Relaxed crystal structures

La3Au4Si4 (Immm), relaxed in r2SCAN:
{"group": "Immm", "cell": {"a": 4.363, "b": 4.33, "c": 25.171}, "sites": [["La", "2a", 0, 0, 0], ["La", "4j", 0.5, 0, 0.3511], ["Au", "4i", 0, 0, 0.2501], ["Au", "4j", 0.5, 0, 0.0954], ["Si", "4i", 0, 0, 0.4524], ["Si", "4j", 0.5, 0, 0.1934]]}

Y3Au4Si4 (Immm), relaxed in r2SCAN:
{"group": "Immm", "cell": {"a": 14.145, "b": 6.921, "c": 4.276}, "sites": [["Y", "2d", 0.5, 0, 0.5], ["Y", "4e", 0.1263, 0, 0], ["Au", "8n", 0.3349, 0.2005, 0], ["Si", "4f", 0.2166, 0.5, 0], ["Si", "4h", 0, 0.1756, 0.5]]}

La3Au4Si4 (Immm), relaxed in r2SCAN:
{"group": "Immm", "cell": {"a": 14.662, "b": 7.071, "c": 4.499}, "sites": [["La", "2d", 0.5, 0, 0.5], ["La", "4e", 0.1311, 0, 0], ["Au", "8n", 0.3387, 0.1957, 0], ["Si", "4f", 0.2165, 0.5, 0], ["Si", "4h", 0, 0.1718, 0.5]]}

Y3Au4Ge4 (Immm), relaxed in r2SCAN:
{"group": "Immm", "cell": {"a": 4.115, "b": 4.327, "c": 25.582}, "sites": [["Y", "2a", 0, 0, 0], ["Y", "4j", 0.5, 0, 0.3522], ["Au", "4i", 0, 0, 0.2551], ["Au", "4j", 0.5, 0, 0.0931], ["Ge", "4i", 0, 0, 0.4523], ["Ge", "4j", 0.5, 0, 0.189]]}

Ce3Au4Si4 (Immm), relaxed in r2SCAN:
{"group": "Immm", "cell": {"a": 4.299, "b": 4.296, "c": 25.056}, "sites": [["Ce", "2a", 0, 0, 0], ["Ce", "4j", 0.5, 0, 0.3515], ["Au", "4i", 0, 0, 0.2501], ["Au", "4j", 0.5, 0, 0.095], ["Si", "4i", 0, 0, 0.4526], ["Si", "4j", 0.5, 0, 0.1926]]}

La3Au4Si4 (P-4m2), relaxed in r2SCAN:
{"group": "P-4m2", "cell": {"a": 4.346, "c": 12.598}, "sites": [["La", "1c", 0.5, 0.5, 0.5], ["La", "2g", 0, 0.5, 0.796], ["Au", "1a", 0, 0, 0], ["Au", "1b", 0.5, 0.5, 0], ["Au", "2g", 0, 0.5, 0.3064], ["Si", "2g", 0, 0.5, 0.1115], ["Si", "2e", 0, 0, 0.405]]}

La3Au4Si4 (Pmmn), relaxed in r2SCAN:
{"group": "Pmmn", "origin": 1, "cell": {"a": 4.373, "b": 4.371, "c": 25.087}, "sites": [["La", "2b", 0, 0.5, 0.8991], ["La", "2a", 0, 0, 0.7493], ["La", "2b", 0, 0.5, 0.5995], ["Au", "2a", 0, 0, 0.0001], ["Si", "2b", 0, 0.5, 0.0556], ["Au", "2b", 0, 0.5, 0.1536], ["Si", "2a", 0, 0, 0.2023], ["Au", "2a", 0, 0, 0.3019], ["Si", "2b", 0, 0.5, 0.3488], ["Au", "2b", 0, 0.5, 0.4495], ["Si", "2a", 0, 0, 0.4995]]}
